Computed properties of La3PSe2 (C2/m)

The starting structure is a guess, made by putting other elements into another crystal's structure, and relaxing or resizing it with learned potentials.

Method
r2SCAN: meta-GGA DFT (our DFT code), gave the structure
HSE06: hybrid DFT (our DFT code), at the r2SCAN geometry
PBEsol: plane-wave DFT (our DFT code), relaxed for itself

Computing times, on virtual CPUs of a shared AMD EPYC server
Method | k-points | One run
r2SCAN (our DFT code) | 6×6×5 | 1.7 min on 2 CPUs
r2SCAN (VASP) | 6×6×5 | not given
PBEsol (our DFT code) | 6×6×5 | 2.1 min on 1 CPU
mBEEF (VASP) | 6×6×5 | not given
r2SCAN+SOC (our DFT code) | 6×6×5 | 2.7 min on 6 CPUs
HSE06 (our DFT code) | 6×6×5 | 2.6 min on 12 CPUs
HSE12s (our DFT code) | 6×6×5 | 75 s on 12 CPUs
One run is the wall time to compute the 12-atom cell from scratch, at fixed geometry with those k-points, plus any analysis of its bands, orbitals and charges, which differs between methods.

The formation energy's elemental references include orthorhombic P. HSE06 tends to make a metal's bands too wide and its moments too large, so a GGA is often nearer to measurement. The density of states is a broadened average over interpolated bands, and can be 20% or more from the value at the Fermi level itself.

Structure
The crystal is monoclinic (C2/m). Its primitive cell in extended XYZ format, in Å:
12
Lattice="3.7219 -6.4489 -0.0014 3.7219 6.4489 -0.0014 -2.481 0 7.0758" pbc="T T T"
P 3.722 -2.152 -0.001
P 3.722 2.152 -0.001
Se 0 0 0
Se 2.481 0 3.537
Se 2.481 -4.329 3.537
Se 2.481 4.329 3.537
La 0.076 0 5.402
La 4.887 0 1.671
La 3.684 -2.215 5.399
La 1.279 2.215 1.674
La 1.279 -2.215 1.674
La 3.684 2.215 5.399

Stability
At 0 K, PBEsol finds no imaginary vibration at the zone centre.

Properties
Property | Method and value
Formation energy (eV/atom) | r2SCAN gives −2.181, PBEsol gives −1.933
Volume per atom (Å³) | r2SCAN gives 28.30, PBEsol gives 27.10
Bulk modulus (GPa) | PBEsol gives 77
Density of states within 0.4 eV of E_F (states/eV per atom) | r2SCAN gives 0.46, HSE06 gives 0.37, PBEsol gives 0.46
Shear modulus (GPa) | PBEsol gives 41
Debye temperature from elasticity (K) | PBEsol gives 284

It has no band gap in r2SCAN, and the states at the Fermi level are mainly La d. It has none in HSE06 or HSE12s either.